Relaxed structures from a DFT study of the gas-phase reaction HfCp2Cl2 + Si(NH2)4 → Hf(NHSi(NH2)3)CpCl2 + CpH; second reactant: a molecular model of an amino group, surface modeled: silicon nitride

They can include metastable forms and fragments. Learned potentials proposed many of the starting structures.

A free molecule (5 C, 2 Cl, 12 H, 1 Hf, 4 N and 1 Si atoms, singlet), relaxed in ωB97X-D3(BJ):
25
pbc="F F F"
Hf -0.354 0.727 0.457
C -1.366 1.41 -1.736
H -1.678 0.625 -2.424
C -0.077 2.007 -1.671
H 0.779 1.764 -2.301
C -0.1 2.977 -0.641
H 0.74 3.595 -0.329
C -1.381 2.952 -0.041
H -1.708 3.553 0.807
C -2.169 1.991 -0.732
H -3.198 1.725 -0.498
Cl -2.221 0.458 2.003
Cl 1.751 1.524 1.389
N 0.062 -0.921 -0.719
H 0.055 -1.029 -1.72
Si 0.849 -2.011 0.323
N 0.355 -1.116 1.777
H -0.456 -1.476 2.268
H 1.077 -0.896 2.451
N 2.553 -2.106 0.417
H 3.056 -2.691 -0.232
H 3.076 -1.269 0.636
N 0.288 -3.605 0.127
H -0.64 -3.797 -0.212
H 0.705 -4.391 0.6

The reactants' complex (10 C, 2 Cl, 18 H, 1 Hf, 4 N and 1 Si atoms, singlet), relaxed in ωB97X-D3(BJ):
36
pbc="F F F"
Hf 0.243 -0.677 -0.524
C 0.211 -0.362 -3.029
H -0.508 0.35 -3.43
C 1.53 -0.085 -2.622
H 2.032 0.881 -2.655
C 2.1 -1.292 -2.126
H 3.102 -1.4 -1.719
C 1.13 -2.307 -2.239
H 1.269 -3.349 -1.955
C -0.055 -1.733 -2.763
H -1.001 -2.242 -2.942
C 0.622 -1.502 1.834
H 1.343 -0.969 2.446
C 0.921 -2.557 0.94
H 1.907 -2.989 0.772
C -0.305 -2.969 0.337
H -0.437 -3.783 -0.374
C -1.331 -2.145 0.832
H -2.377 -2.19 0.541
C -0.756 -1.21 1.737
H -1.284 -0.425 2.277
Cl -2.196 -0.13 -1.175
Cl 2.446 0.364 0.356
N -0.745 4.13 1.301
H 0.065 4.69 1.51
H -1.487 4.653 0.866
Si -0.698 2.423 1.295
N -2.314 1.916 1.386
H -2.679 1.17 0.812
H -2.997 2.367 1.969
N -0.102 1.658 -0.217
H -0.748 1.896 -0.965
H 0.815 2.045 -0.431
N 0.459 1.947 2.446
H 1.283 1.433 2.168
H 0.544 2.399 3.341
